Relaxed surfaces of Ce2SiGe (P21/m)

Miller indices refer to the conventional cell with roughly a = 9.0 Å, b = 4.0 Å, c = 6.0 Å, beta = 111.9°. A slab's termination, or an adsorbate's site, needn't be the most stable one. Unless it was free, the lattice is the bulk crystal's, which may come from another functional.

A (001) slab (8 Ce, 4 Ge and 4 Si atoms), relaxed in RPBE:
16
Lattice="4.0124 0 0 0 8.9186 0 0 0 24.3079" pbc="T T F"
Ce 1.003 2.279 7.853
Ce 1.003 6.643 7.862
Ge 3.009 8.917 8.467
Si 3.009 4.464 8.566
Si 1.003 0.001 10.153
Ge 1.003 4.461 10.231
Ce 3.009 2.191 10.899
Ce 3.009 6.732 10.937
Ce 1.003 4.507 13.409
Ce 1.003 8.884 13.371
Ge 3.009 2.236 14.077
Si 3.009 6.696 14.155
Si 1.003 2.234 15.742
Ge 1.003 6.699 15.841
Ce 3.009 0.054 16.446
Ce 3.009 4.418 16.455

A (001) slab with N added as an adsorbate (16 Ce, 8 Ge, 1 N and 8 Si atoms, net moment 0.7 μB), relaxed in RPBE with the first 16 atoms held:
33
Lattice="8.0248 0 0 0 8.9186 0 0 0 24.3079" pbc="T T F"
Ce 1.003 2.279 6.603
Ce 5.016 2.279 6.603
Ce 1.003 6.643 6.612
Ce 5.016 6.643 6.612
Ge 3.009 8.917 7.217
Ge 7.022 8.917 7.217
Si 3.009 4.464 7.316
Si 7.022 4.464 7.316
Si 1.003 0.001 8.903
Si 5.016 0.001 8.903
Ge 1.003 4.461 8.981
Ge 5.016 4.461 8.981
Ce 3.009 2.191 9.649
Ce 7.022 2.191 9.649
Ce 3.009 6.732 9.687
Ce 7.022 6.732 9.687
Ce 1.003 4.551 12.093
Ce 1.003 8.878 12.144
Ce 5.016 8.866 12.128
Ce 5.016 4.546 12.16
Ge 3.04 2.28 12.795
Ge 6.992 2.279 12.795
Si 3.014 6.696 12.95
Si 7.018 6.696 12.949
Si 1.003 2.169 14.297
Si 5.015 2.243 14.498
Ge 1.003 6.692 14.616
Ge 5.016 6.659 14.635
Ce 3.033 0.056 15.207
Ce 6.998 0.057 15.207
Ce 2.878 4.308 15.262
Ce 7.155 4.305 15.263
N 1.005 3.072 15.842

A (001) slab with N added as an adsorbate (16 Ce, 8 Ge, 1 N and 8 Si atoms, net moment 0.9 μB), relaxed in RPBE with the first 16 atoms held:
33
Lattice="8.0248 0 0 0 8.9186 0 0 0 24.3079" pbc="T T F"
Ce 1.003 2.279 6.603
Ce 5.016 2.279 6.603
Ce 1.003 6.643 6.612
Ce 5.016 6.643 6.612
Ge 3.009 8.917 7.217
Ge 7.022 8.917 7.217
Si 3.009 4.464 7.316
Si 7.022 4.464 7.316
Si 1.003 0.001 8.903
Si 5.016 0.001 8.903
Ge 1.003 4.461 8.981
Ge 5.016 4.461 8.981
Ce 3.009 2.191 9.649
Ce 7.022 2.191 9.649
Ce 3.009 6.732 9.687
Ce 7.022 6.732 9.687
Ce 1.011 4.522 12.134
Ce 1.01 8.867 12.093
Ce 4.996 4.48 12.216
Ce 4.995 8.908 12.181
Ge 3.005 2.235 12.741
Ge 7.041 2.236 12.711
Si 7.006 6.695 12.916
Si 3.005 6.696 12.974
Si 0.897 2.23 14.343
Ge 0.993 6.699 14.592
Ge 4.983 6.697 14.648
Si 5.064 2.235 14.664
Ce 7.023 0.062 15.175
Ce 7.026 4.408 15.184
Ce 2.98 0.26 15.312
Ce 2.979 4.208 15.319
N 3.715 2.234 15.964
